Relaxed structures from a DFT study of As on Ga's site at the antiphase boundary on (110) in GaP (F-43m); after sliding sideways from the ideal structure

They can include metastable forms, forms that only their symmetry keeps from distorting, and reference structures, such as a clean host or a free molecule. Many lattices were held, and may come from another functional. Learned potentials proposed many of the starting structures, and made any amorphous part.

A periodic cell with the fault and a point defect at one site (1 As, 107 Ga and 108 P atoms), relaxed in r2SCAN:
216
Lattice="0 10.9329 0 -11.5961 0 0 0 0 34.8195" pbc="T T T"
Ga -9.663 3.001 0.865
Ga -5.794 2.965 0.946
Ga -1.936 2.965 0.946
P -7.721 4.341 0.904
P -3.865 4.334 0.935
P -0.009 4.342 0.905
Ga -9.663 8.447 0.94
Ga -5.79 8.448 0.942
Ga -1.94 8.448 0.943
P -11.594 9.81 0.934
P -7.732 9.809 0.934
P -3.865 9.815 0.922
P -9.663 1.622 2.772
Ga -7.724 5.741 2.797
Ga -0.007 5.741 2.798
Ga -7.73 0.237 2.865
Ga -3.865 0.217 2.867
Ga -0.001 0.237 2.865
P -5.795 1.593 2.893
P -1.936 1.593 2.892
Ga -3.865 5.696 2.863
P -9.664 7.086 2.883
P -5.786 7.084 2.886
P -1.945 7.083 2.886
P -7.698 4.399 4.711
P -0.034 4.397 4.711
As -9.663 2.944 4.837
Ga -5.803 2.96 4.835
Ga -1.929 2.959 4.835
P -3.866 4.323 4.784
Ga -9.664 8.444 4.843
Ga -5.811 8.436 4.848
Ga -1.921 8.436 4.848
P -11.589 9.813 4.798
P -7.738 9.813 4.798
P -3.866 9.787 4.791
Ga -3.866 0.09 6.806
P -5.806 1.503 6.762
P -1.925 1.502 6.762
Ga -11.573 5.53 6.801
Ga -7.755 5.53 6.802
Ga -3.866 5.544 6.805
P -5.809 6.949 6.76
P -1.923 6.949 6.76
P -9.664 6.976 6.757
Ga -7.695 0.03 6.868
Ga -0.035 0.03 6.869
P -9.663 1.317 7.029
Ga -3.866 9.452 8.647
P -5.802 2.582 8.691
P -1.93 2.582 8.691
Ga -11.568 3.97 8.656
Ga -7.759 3.97 8.656
Ga -3.866 3.995 8.655
P -9.664 8.045 8.693
P -5.775 8.001 8.708
P -1.956 8.001 8.708
Ga -7.694 9.417 8.682
Ga -0.037 9.417 8.683
P -9.664 2.53 8.814
Ga -5.801 1.118 10.611
Ga -1.93 1.119 10.611
Ga -9.664 6.586 10.611
Ga -5.788 6.562 10.626
Ga -1.944 6.562 10.626
Ga -9.664 1.116 10.704
P -11.594 5.222 10.664
P -7.734 5.222 10.664
P -3.866 5.2 10.683
P -7.729 10.688 10.677
P -3.866 10.694 10.659
P -0.002 10.688 10.677
P -9.664 7.972 12.547
P -5.795 7.966 12.549
P -1.936 7.966 12.549
P -9.664 2.508 12.616
P -5.803 2.498 12.551
P -1.929 2.499 12.551
Ga -7.732 3.871 12.595
Ga -3.866 3.852 12.602
Ga 0 3.871 12.595
Ga -7.727 9.334 12.595
Ga -3.866 9.337 12.583
Ga -0.005 9.334 12.595
Ga -9.664 1.137 14.536
Ga -5.801 1.136 14.495
Ga -1.931 1.137 14.496
P -7.729 5.246 14.512
P -3.866 5.239 14.512
P -0.003 5.246 14.512
Ga -9.664 6.609 14.492
Ga -5.796 6.608 14.496
Ga -1.937 6.608 14.496
P -7.732 10.704 14.518
P -3.866 10.708 14.506
P 0 10.704 14.518
P -5.799 2.511 16.432
P -1.933 2.511 16.432
Ga -7.731 3.88 16.436
Ga -3.866 3.877 16.436
Ga -0.002 3.88 16.436
P -9.664 7.977 16.433
P -5.797 7.978 16.435
P -1.936 7.978 16.435
Ga -7.73 9.342 16.439
Ga -3.866 9.347 16.432
Ga -0.002 9.342 16.439
P -9.664 2.515 16.459
Ga -9.665 1.149 18.39
Ga -5.8 1.15 18.373
Ga -1.933 1.15 18.373
P -7.731 5.253 18.356
P -3.866 5.25 18.357
P -0.002 5.253 18.356
Ga -9.665 6.616 18.374
Ga -5.797 6.616 18.375
Ga -1.935 6.616 18.375
P -7.732 10.717 18.359
P -3.867 10.719 18.353
P -0.001 10.717 18.359
P -9.665 2.524 20.324
P -5.8 2.522 20.315
P -1.934 2.521 20.315
Ga -7.732 3.888 20.277
Ga -3.867 3.886 20.277
Ga -0.002 3.888 20.277
P -9.665 7.988 20.315
P -5.798 7.988 20.316
P -1.935 7.988 20.316
Ga -7.731 9.353 20.278
Ga -3.867 9.355 20.275
Ga -0.002 9.353 20.278
Ga -5.8 1.142 22.249
Ga -1.934 1.142 22.249
P -3.867 5.249 22.195
P -7.732 5.252 22.194
P -0.002 5.251 22.194
Ga -9.665 6.609 22.249
Ga -5.799 6.609 22.25
Ga -1.935 6.609 22.25
P -7.732 10.716 22.196
P -3.867 10.717 22.193
P -0.002 10.716 22.196
Ga -9.665 1.141 22.253
P -9.665 2.6 24.163
P -5.8 2.6 24.164
P -1.934 2.6 24.164
Ga -7.732 4.017 24.203
Ga -3.867 4.017 24.206
Ga -0.002 4.017 24.203
P -9.665 8.067 24.164
P -5.799 8.066 24.164
P -1.935 8.066 24.164
Ga -7.732 9.483 24.206
Ga -3.867 9.484 24.204
Ga -0.002 9.483 24.206
Ga -7.731 0.1 26.047
Ga -3.866 0.101 26.045
Ga -0.002 0.1 26.047
Ga -7.731 5.568 26.044
Ga -3.867 5.566 26.048
Ga -0.001 5.568 26.044
P -9.665 1.517 26.085
P -5.799 1.518 26.089
P -1.934 1.518 26.089
P -9.665 6.984 26.089
P -5.799 6.984 26.089
P -1.935 6.984 26.089
Ga -9.665 2.976 27.992
Ga -5.8 2.975 28.002
Ga -1.934 2.975 28.002
Ga -9.665 8.442 28.002
Ga -5.798 8.442 28.002
Ga -1.935 8.442 28.002
P -7.732 4.334 28.055
P -3.867 4.333 28.061
P -0.001 4.335 28.055
P -7.731 9.8 28.06
P -3.867 9.802 28.058
P -0.002 9.8 28.06
P -9.664 1.593 29.922
P -5.799 1.597 29.94
P -1.933 1.597 29.939
P -9.664 7.064 29.938
P -5.797 7.063 29.938
P -1.935 7.063 29.938
Ga -7.73 0.229 29.977
Ga -3.866 0.232 29.975
Ga -0.001 0.229 29.977
Ga -7.73 5.699 29.97
Ga -3.866 5.696 29.978
Ga -0.002 5.699 29.97
Ga -9.664 2.968 31.851
Ga -5.799 2.969 31.879
Ga -1.933 2.969 31.879
P -7.731 4.334 31.889
P -3.866 4.333 31.903
P 0 4.334 31.89
Ga -9.664 8.434 31.88
Ga -5.795 8.435 31.878
Ga -1.936 8.435 31.878
P -7.73 9.797 31.902
P -3.865 9.802 31.898
P -0.001 9.797 31.901
Ga -7.729 0.238 33.822
Ga -3.865 0.243 33.818
Ga -0.001 0.237 33.822
P -9.663 1.602 33.782
P -5.799 1.606 33.821
P -1.931 1.606 33.821
Ga -7.725 5.71 33.805
Ga -3.865 5.702 33.827
Ga -0.006 5.71 33.806
P -9.663 7.071 33.822
P -5.794 7.076 33.822
P -1.936 7.076 33.822

A periodic cell with the fault and a point defect at one site (1 As, 107 Ga and 108 P atoms), relaxed in r2SCAN:
216
Lattice="0 10.9329 0 -11.5961 0 0 0 0 34.8195" pbc="T T T"
Ga -1.887 2.967 0.921
P -11.551 4.306 0.94
P -7.725 4.316 0.941
P -3.85 4.295 0.944
Ga -1.963 8.348 0.899
P -11.594 9.724 0.875
P -3.866 9.778 0.935
Ga -5.8 2.951 0.961
Ga -9.605 8.407 0.982
Ga -5.798 8.418 0.958
P -7.715 9.802 0.965
Ga -9.629 2.896 1.062
Ga -3.948 0.232 2.865
Ga -7.828 0.297 2.866
P -9.825 1.483 2.911
P -5.851 1.597 2.905
P -1.987 1.618 2.904
Ga -7.702 5.674 2.864
Ga -3.852 5.67 2.863
Ga -0.002 5.667 2.864
P -9.651 7.031 2.907
P -5.778 7.049 2.904
P -1.925 7.038 2.899
As -1.017 10.417 2.862
Ga -9.614 2.922 4.737
Ga -5.792 2.967 4.839
P -11.545 4.319 4.788
P -7.711 4.334 4.791
P -3.84 4.303 4.781
Ga -9.604 8.427 4.822
Ga -5.797 8.436 4.84
P -7.712 9.814 4.765
P -3.863 9.79 4.791
Ga -1.876 2.983 4.881
Ga -1.956 8.374 4.889
P -11.592 9.75 4.853
P -9.636 1.54 6.739
Ga -11.566 0.147 6.812
Ga -7.729 0.09 6.793
Ga -3.869 0.088 6.802
P -5.794 1.511 6.761
P -1.931 1.512 6.774
Ga -11.576 5.547 6.798
Ga -3.881 5.532 6.805
Ga -7.726 5.563 6.796
P -1.94 6.928 6.794
P -9.661 6.985 6.755
P -5.795 6.977 6.758
Ga -11.577 4.013 8.649
Ga -7.725 4.021 8.646
Ga -11.583 9.469 8.628
Ga -7.715 9.484 8.641
Ga -3.855 9.479 8.648
P -9.649 2.595 8.682
P -5.8 2.59 8.69
P -1.924 2.604 8.693
Ga -3.872 4.003 8.655
P -9.649 8.065 8.68
P -5.786 8.061 8.685
P -1.923 8.057 8.688
Ga -9.652 1.144 10.598
Ga -5.794 1.14 10.607
Ga -1.925 1.145 10.605
Ga -9.656 6.612 10.604
Ga -5.79 6.613 10.606
Ga -1.923 6.612 10.611
P -11.588 10.717 10.641
P -11.587 5.253 10.659
P -7.723 5.255 10.658
P -3.857 5.253 10.658
P -7.724 10.713 10.658
P -3.857 10.718 10.659
P -9.656 2.527 12.536
P -5.791 2.529 12.539
P -1.925 2.529 12.54
P -9.657 7.996 12.539
P -5.79 7.995 12.542
P -1.925 7.996 12.544
Ga -11.588 3.895 12.58
Ga -7.724 3.895 12.579
Ga -3.858 3.895 12.58
Ga -11.589 9.363 12.571
Ga -7.724 9.36 12.581
Ga -3.858 9.362 12.582
Ga -9.656 1.163 14.483
Ga -5.792 1.164 14.485
Ga -1.926 1.163 14.485
P -11.59 5.263 14.502
P -7.725 5.263 14.501
P -3.858 5.263 14.502
Ga -9.658 6.629 14.485
Ga -5.791 6.628 14.486
Ga -1.926 6.629 14.487
P -11.589 10.731 14.496
P -7.724 10.73 14.502
P -3.859 10.731 14.503
P -9.658 2.528 16.426
P -5.793 2.529 16.427
P -1.927 2.529 16.427
Ga -11.591 3.896 16.427
Ga -7.726 3.896 16.426
Ga -3.86 3.896 16.427
P -9.658 7.995 16.426
P -5.793 7.995 16.427
P -1.927 7.996 16.428
Ga -11.591 9.363 16.423
Ga -7.725 9.363 16.426
Ga -3.861 9.363 16.427
P -11.592 10.729 18.349
Ga -9.659 1.162 18.368
Ga -5.794 1.162 18.368
Ga -1.928 1.162 18.368
P -11.592 5.263 18.351
P -7.727 5.263 18.351
P -3.861 5.263 18.351
Ga -9.659 6.629 18.368
Ga -5.794 6.628 18.368
Ga -1.928 6.629 18.369
P -7.727 10.729 18.351
P -3.861 10.73 18.351
P -9.661 2.527 20.314
P -5.795 2.528 20.313
P -1.929 2.528 20.313
Ga -11.593 3.894 20.273
Ga -7.728 3.894 20.273
Ga -3.862 3.894 20.273
P -9.661 7.994 20.313
P -5.795 7.994 20.314
P -1.929 7.995 20.313
Ga -11.593 9.361 20.272
Ga -7.728 9.36 20.273
Ga -3.863 9.361 20.273
Ga -9.661 1.143 22.25
Ga -5.797 1.143 22.249
Ga -1.931 1.143 22.249
P -11.594 5.251 22.195
P -7.729 5.25 22.196
P -3.863 5.25 22.195
Ga -9.662 6.61 22.249
Ga -5.796 6.609 22.249
Ga -1.931 6.61 22.248
P -11.594 10.717 22.196
P -7.729 10.717 22.195
P -3.864 10.717 22.195
P -9.662 2.594 24.169
P -5.797 2.595 24.168
P -1.931 2.595 24.168
Ga -11.595 4.013 24.207
Ga -7.73 4.013 24.208
Ga -3.864 4.012 24.206
P -9.662 8.061 24.169
P -5.797 8.061 24.168
P -1.931 8.062 24.167
Ga -11.595 9.479 24.209
Ga -7.729 9.479 24.207
Ga -3.864 9.479 24.206
Ga -7.731 0.09 26.053
Ga -3.866 0.091 26.052
Ga 0.001 0.09 26.057
P -9.663 1.508 26.095
P -5.798 1.509 26.092
P -1.932 1.508 26.092
Ga -7.731 5.556 26.054
Ga -3.865 5.556 26.052
Ga 0 5.556 26.053
P -9.664 6.974 26.093
P -5.798 6.974 26.093
P -1.932 6.975 26.091
Ga -9.663 2.958 28.016
Ga -5.799 2.96 28.012
Ga -1.931 2.96 28.011
Ga -9.663 8.426 28.013
Ga -5.797 8.426 28.011
Ga -1.932 8.427 28.008
P -11.595 4.32 28.065
P -7.731 4.32 28.067
P -3.865 4.319 28.064
P -7.731 9.784 28.064
P -3.865 9.786 28.064
P 0.001 9.786 28.07
P -5.8 1.573 29.944
P -1.931 1.576 29.946
P -5.796 7.044 29.947
P -1.93 7.043 29.942
Ga -11.594 0.21 29.995
Ga -7.731 0.206 29.987
Ga -3.865 0.211 29.986
P -9.661 1.575 29.954
Ga -11.593 5.677 29.988
Ga -7.729 5.678 29.989
Ga -3.865 5.677 29.986
P -9.662 7.046 29.952
Ga -9.654 2.941 31.902
Ga -5.805 2.936 31.89
Ga -1.929 2.949 31.885
P -11.587 4.306 31.907
P -7.729 4.315 31.912
P -3.873 4.296 31.899
Ga -9.657 8.415 31.897
Ga -5.794 8.407 31.895
Ga -1.932 8.409 31.885
P -11.593 9.777 31.928
P -7.724 9.776 31.913
P -3.862 9.776 31.908
Ga -7.733 0.207 33.841
Ga -3.875 0.208 33.833
Ga -11.575 0.265 33.822
P -5.8 1.58 33.837
P -1.937 1.58 33.826
Ga -11.583 5.666 33.836
Ga -7.731 5.679 33.842
Ga -3.881 5.651 33.825
P -5.797 7.043 33.838
P -1.945 6.997 33.79
P -9.665 7.056 33.842
P -9.642 1.604 33.861

A periodic cell with the fault and a point defect at one site (1 As, 107 Ga and 108 P atoms), relaxed in r2SCAN:
216
Lattice="0 10.9329 0 -11.5961 0 0 0 0 34.8195" pbc="T T T"
P -0.003 9.666 0.829
Ga -9.652 2.964 0.943
Ga -1.949 2.963 0.943
P -7.72 4.32 0.928
P -3.881 4.319 0.928
P -0.003 4.309 0.939
Ga -9.644 8.372 0.939
Ga -1.959 8.372 0.939
P -7.735 9.771 0.94
P -3.866 9.771 0.94
Ga -5.801 2.937 0.955
Ga -5.801 8.407 0.953
As -0.003 0.22 2.849
Ga -7.714 0.205 2.864
Ga -3.889 0.205 2.864
P -5.801 1.575 2.904
P -9.542 1.672 2.917
P -2.058 1.67 2.917
Ga -7.729 5.673 2.864
Ga -3.875 5.672 2.864
Ga -0.004 5.675 2.864
P -9.665 7.036 2.904
P -5.802 7.048 2.905
P -1.94 7.036 2.904
Ga -5.803 2.956 4.844
P -7.718 4.34 4.804
P -3.887 4.338 4.804
P -0.004 4.326 4.792
Ga -5.803 8.428 4.846
P -7.737 9.787 4.791
P -3.869 9.787 4.791
Ga -9.648 2.995 4.867
Ga -1.955 2.994 4.867
Ga -9.651 8.404 4.85
Ga -1.956 8.404 4.851
P -0.005 9.726 4.869
Ga -7.739 0.092 6.804
Ga -3.869 0.092 6.803
Ga -0.006 0.108 6.828
P -9.666 1.519 6.768
P -5.804 1.507 6.765
P -1.941 1.519 6.768
Ga -7.718 5.563 6.819
Ga -3.888 5.562 6.819
Ga -0.006 5.558 6.806
P -9.66 6.964 6.775
P -5.803 6.993 6.779
P -1.946 6.964 6.775
P -9.668 2.599 8.696
P -5.804 2.588 8.694
P -1.94 2.599 8.695
Ga -7.73 4.011 8.656
Ga -3.877 4.011 8.656
Ga -0.005 4.015 8.652
P -9.668 8.065 8.689
P -5.803 8.078 8.701
P -1.939 8.065 8.689
Ga -7.739 9.487 8.655
Ga -3.868 9.488 8.654
Ga -0.005 9.481 8.659
Ga -9.668 1.147 10.613
Ga -5.802 1.142 10.613
Ga -1.936 1.147 10.613
Ga -9.667 6.614 10.61
Ga -5.801 6.616 10.612
Ga -1.936 6.614 10.61
P -7.733 5.255 10.663
P -3.87 5.255 10.663
P -0.004 5.255 10.662
P -7.737 10.72 10.667
P -3.867 10.721 10.667
P -0.004 10.719 10.67
P -9.665 2.532 12.546
P -5.8 2.531 12.544
P -1.934 2.532 12.546
P -9.666 7.996 12.545
P -5.8 7.998 12.547
P -1.934 7.996 12.545
Ga -7.732 3.898 12.585
Ga -3.867 3.898 12.585
Ga -0.002 3.898 12.585
Ga -7.733 9.362 12.587
Ga -3.866 9.362 12.586
Ga -0.002 9.362 12.59
Ga -9.663 1.165 14.489
Ga -5.798 1.165 14.488
Ga -1.932 1.165 14.489
P -7.73 5.266 14.506
P -3.866 5.265 14.506
P 0 5.266 14.506
Ga -9.663 6.63 14.489
Ga -5.798 6.631 14.49
Ga -1.933 6.63 14.489
P -7.731 10.732 14.506
P -3.865 10.732 14.506
P 0 10.733 14.509
P -9.662 2.53 16.43
P -5.797 2.53 16.429
P -1.932 2.53 16.43
Ga -11.595 3.897 16.429
Ga -7.729 3.897 16.429
Ga -3.864 3.897 16.429
P -9.662 7.997 16.43
P -5.797 7.997 16.43
P -1.931 7.997 16.429
Ga -11.595 9.364 16.43
Ga -7.729 9.364 16.429
Ga -3.864 9.364 16.429
Ga -9.66 1.162 18.37
Ga -5.795 1.162 18.369
Ga -1.93 1.162 18.37
P -11.593 5.264 18.352
P -7.728 5.264 18.353
P -3.862 5.264 18.352
Ga -9.66 6.629 18.369
Ga -5.795 6.629 18.37
Ga -1.93 6.629 18.369
P -11.593 10.731 18.353
P -7.728 10.73 18.353
P -3.862 10.73 18.353
P -9.659 2.528 20.314
P -5.794 2.528 20.313
P -1.928 2.528 20.313
Ga -11.592 3.894 20.273
Ga -7.726 3.894 20.273
Ga -3.861 3.894 20.272
P -9.659 7.994 20.313
P -5.794 7.994 20.314
P -1.928 7.994 20.313
Ga -11.592 9.36 20.272
Ga -7.726 9.36 20.273
Ga -3.861 9.36 20.273
Ga -9.658 1.142 22.247
Ga -5.792 1.142 22.247
Ga -1.927 1.142 22.247
P -11.591 5.25 22.194
P -3.86 5.25 22.193
P -7.725 5.25 22.194
Ga -9.658 6.609 22.247
Ga -5.792 6.609 22.248
Ga -1.927 6.609 22.247
P -11.59 10.717 22.192
P -7.725 10.716 22.194
P -3.859 10.717 22.193
P -9.658 2.594 24.165
P -5.793 2.593 24.165
P -1.928 2.594 24.165
Ga -11.591 4.011 24.204
Ga -7.725 4.011 24.204
Ga -3.861 4.011 24.204
P -9.658 8.06 24.164
P -5.793 8.061 24.165
P -1.928 8.06 24.164
Ga -11.591 9.478 24.202
Ga -7.726 9.478 24.204
Ga -3.86 9.479 24.204
Ga -11.592 0.089 26.045
Ga -11.592 5.554 26.05
Ga -7.726 5.555 26.049
Ga -3.862 5.555 26.049
Ga -7.727 0.088 26.05
Ga -3.86 0.088 26.05
P -9.659 1.507 26.089
P -5.793 1.506 26.088
P -1.928 1.507 26.089
P -9.659 6.971 26.087
P -5.794 6.973 26.088
P -1.928 6.971 26.087
Ga -9.661 2.958 28.008
Ga -5.795 2.956 28.007
Ga -1.93 2.959 28.008
Ga -9.66 8.421 28.006
Ga -5.795 8.423 28.008
Ga -1.929 8.421 28.006
P -11.594 4.317 28.061
P -7.727 4.317 28.059
P -3.864 4.317 28.059
P -11.593 9.78 28.052
P -7.729 9.781 28.06
P -3.861 9.78 28.06
P -9.663 1.573 29.941
P -5.796 1.565 29.936
P -1.93 1.573 29.941
P -9.661 7.037 29.942
P -5.796 7.04 29.943
P -1.931 7.037 29.942
Ga -11.594 0.205 29.97
Ga -7.732 0.205 29.981
Ga -3.861 0.205 29.98
Ga -11.594 5.672 29.985
Ga -7.728 5.671 29.983
Ga -3.865 5.671 29.983
Ga -9.664 2.935 31.889
Ga -5.798 2.926 31.881
Ga -1.933 2.935 31.889
P -7.726 4.294 31.898
P -3.871 4.294 31.898
P 0 4.301 31.907
Ga -9.663 8.405 31.886
Ga -5.798 8.414 31.883
Ga -1.933 8.405 31.886
P -7.733 9.775 31.905
P -3.863 9.775 31.905
P 0 9.771 31.889
Ga -7.732 0.205 33.833
Ga -3.866 0.205 33.833
Ga -0.001 0.202 33.812
P -9.666 1.572 33.836
P -5.799 1.571 33.832
P -1.933 1.573 33.836
Ga -7.717 5.669 33.814
Ga -3.883 5.668 33.813
Ga -0.001 5.672 33.829
P -9.652 7.022 33.815
P -1.947 7.021 33.814
P -5.8 7.051 33.821

A periodic cell with the fault and a point defect at one site (1 As, 107 Ga and 108 P atoms), relaxed in r2SCAN:
216
Lattice="0 10.9329 0 -11.5961 0 0 0 0 34.8195" pbc="T T T"
P -3.866 4.306 0.941
P -7.684 4.376 0.924
P -0.048 4.377 0.924
P -11.592 9.793 0.944
P -7.735 9.793 0.944
P -3.866 9.781 0.942
As -9.664 2.898 0.969
Ga -5.798 2.935 0.959
Ga -1.934 2.935 0.959
Ga -9.664 8.422 0.959
Ga -5.803 8.418 0.959
Ga -1.928 8.418 0.959
Ga -7.717 0.18 2.91
Ga -3.865 0.211 2.87
Ga -0.013 0.18 2.909
P -5.803 1.575 2.911
P -1.927 1.576 2.911
Ga -11.594 5.693 2.885
Ga -7.732 5.693 2.885
Ga -3.865 5.675 2.866
P -5.793 7.048 2.908
P -1.937 7.048 2.908
P -9.663 7.056 2.908
P -9.663 1.465 3.133
Ga -5.797 2.96 4.849
Ga -1.932 2.96 4.849
P -7.73 4.321 4.798
P -3.864 4.32 4.792
P 0.001 4.321 4.798
P -7.711 9.754 4.82
P -3.864 9.784 4.796
P -0.018 9.754 4.819
Ga -9.663 2.964 4.923
Ga -9.662 8.423 4.859
Ga -5.783 8.406 4.866
Ga -1.946 8.406 4.866
Ga -11.593 0.09 6.813
Ga -7.73 0.09 6.813
Ga -3.863 0.088 6.807
P -9.662 1.513 6.811
P -5.797 1.506 6.768
P -1.93 1.506 6.768
Ga -7.728 5.549 6.815
Ga -3.863 5.535 6.818
Ga 0.001 5.549 6.816
P -9.661 6.966 6.773
P -5.789 6.956 6.782
P -1.938 6.956 6.782
P -9.661 2.586 8.739
P -5.799 2.586 8.696
P -1.927 2.587 8.696
Ga -11.589 4.003 8.664
Ga -7.733 4.004 8.664
Ga -3.863 3.996 8.661
P -9.661 8.058 8.694
P -5.794 8.057 8.697
P -1.932 8.057 8.697
Ga -11.594 9.476 8.657
Ga -7.728 9.476 8.657
Ga -3.863 9.476 8.654
Ga -9.661 1.135 10.64
Ga -5.798 1.135 10.613
Ga -1.928 1.135 10.613
Ga -9.66 6.607 10.612
Ga -5.794 6.607 10.615
Ga -1.931 6.607 10.615
P -3.863 5.246 10.665
P -11.594 5.25 10.668
P -7.727 5.25 10.668
P -11.593 10.709 10.672
P -7.729 10.709 10.672
P -3.863 10.712 10.665
P -5.796 2.524 12.545
P -1.93 2.524 12.545
P -9.661 7.99 12.548
P -5.794 7.99 12.549
P -1.932 7.99 12.549
P -9.661 2.526 12.563
Ga -11.594 3.891 12.588
Ga -7.728 3.891 12.588
Ga -3.863 3.89 12.585
Ga -7.727 9.353 12.59
Ga -3.863 9.357 12.587
Ga 0.001 9.353 12.591
Ga -9.662 1.158 14.499
Ga -5.797 1.159 14.489
Ga -1.931 1.159 14.489
P -7.728 5.26 14.508
P -3.864 5.258 14.507
P 0.001 5.26 14.508
Ga -9.662 6.624 14.49
Ga -5.795 6.624 14.491
Ga -1.933 6.624 14.491
P -11.595 10.726 14.508
P -7.729 10.726 14.508
P -3.864 10.728 14.506
P -9.663 2.527 16.434
P -5.798 2.526 16.429
P -1.932 2.526 16.429
Ga -7.73 3.893 16.43
Ga -3.865 3.892 16.429
Ga 0 3.893 16.43
P -9.663 7.993 16.429
P -5.797 7.993 16.429
P -1.933 7.993 16.429
Ga -7.73 9.359 16.43
Ga -3.865 9.36 16.428
Ga 0 9.359 16.43
Ga -9.664 1.16 18.369
Ga -5.799 1.16 18.368
Ga -1.933 1.16 18.368
P -7.731 5.263 18.35
P -3.866 5.262 18.351
P -0.001 5.263 18.35
Ga -9.664 6.627 18.368
Ga -5.798 6.627 18.368
Ga -1.934 6.627 18.368
P -7.731 10.728 18.351
P -3.866 10.729 18.35
P -0.001 10.728 18.351
P -9.665 2.53 20.308
P -5.8 2.529 20.31
P -1.934 2.529 20.31
Ga -7.732 3.895 20.27
Ga -3.867 3.893 20.27
Ga -0.002 3.895 20.27
P -9.665 7.995 20.311
P -5.799 7.995 20.31
P -1.935 7.995 20.31
Ga -7.732 9.36 20.271
Ga -3.867 9.361 20.27
Ga -0.002 9.36 20.271
Ga -9.666 1.145 22.237
Ga -5.801 1.145 22.244
Ga -1.935 1.145 22.244
P -7.733 5.254 22.188
P -3.868 5.252 22.19
P -0.003 5.254 22.188
Ga -9.666 6.612 22.244
Ga -5.8 6.611 22.243
Ga -1.936 6.611 22.243
P -7.733 10.719 22.189
P -3.868 10.72 22.19
P -0.002 10.719 22.189
P -9.667 2.599 24.147
P -5.802 2.598 24.161
P -1.935 2.598 24.161
Ga -7.734 4.016 24.197
Ga -3.869 4.015 24.2
Ga -0.003 4.016 24.197
P -9.667 8.065 24.16
P -5.8 8.065 24.159
P -1.937 8.065 24.159
Ga -7.734 9.481 24.199
Ga -3.869 9.483 24.199
Ga -0.004 9.481 24.199
Ga -7.734 0.094 26.042
Ga -3.869 0.095 26.044
Ga -0.003 0.094 26.042
Ga -7.733 5.563 26.041
Ga -3.869 5.561 26.044
Ga -0.004 5.563 26.041
P -9.667 1.513 26.067
P -5.802 1.512 26.084
P -1.935 1.511 26.084
P -9.667 6.98 26.084
P -5.8 6.98 26.082
P -1.937 6.979 26.082
Ga -9.666 2.967 27.97
Ga -5.803 2.966 28
Ga -1.934 2.966 27.999
P -7.734 4.327 28.05
Ga -9.666 8.433 28.001
Ga -5.799 8.433 27.998
Ga -1.938 8.433 27.999
P -3.868 4.321 28.053
P -0.003 4.326 28.05
P -7.732 9.79 28.054
P -3.868 9.795 28.057
P -0.005 9.79 28.054
P -9.666 1.58 29.891
P -5.802 1.586 29.939
P -1.934 1.587 29.938
P -9.666 7.049 29.937
P -5.794 7.047 29.932
P -1.941 7.047 29.932
Ga -7.732 0.217 29.974
Ga -3.868 0.223 29.976
Ga -0.004 0.217 29.974
Ga -7.729 5.687 29.969
Ga -3.868 5.676 29.974
Ga -0.006 5.687 29.969
Ga -9.665 2.962 31.809
Ga -5.799 2.951 31.884
Ga -1.935 2.951 31.884
P -7.73 4.32 31.891
P -3.867 4.317 31.905
P -0.004 4.32 31.891
Ga -9.665 8.421 31.878
Ga -5.789 8.415 31.874
Ga -1.946 8.415 31.874
P -7.724 9.771 31.891
P -3.867 9.792 31.899
P -0.011 9.771 31.891
P -9.665 1.534 33.669
Ga -7.723 0.202 33.813
Ga -3.866 0.215 33.833
Ga -0.01 0.202 33.813
P -5.801 1.583 33.828
P -1.931 1.583 33.828
Ga -7.73 5.707 33.8
Ga -3.867 5.68 33.834
Ga -0.003 5.707 33.8
P -9.664 7.064 33.827
P -5.792 7.061 33.825
P -1.942 7.061 33.825
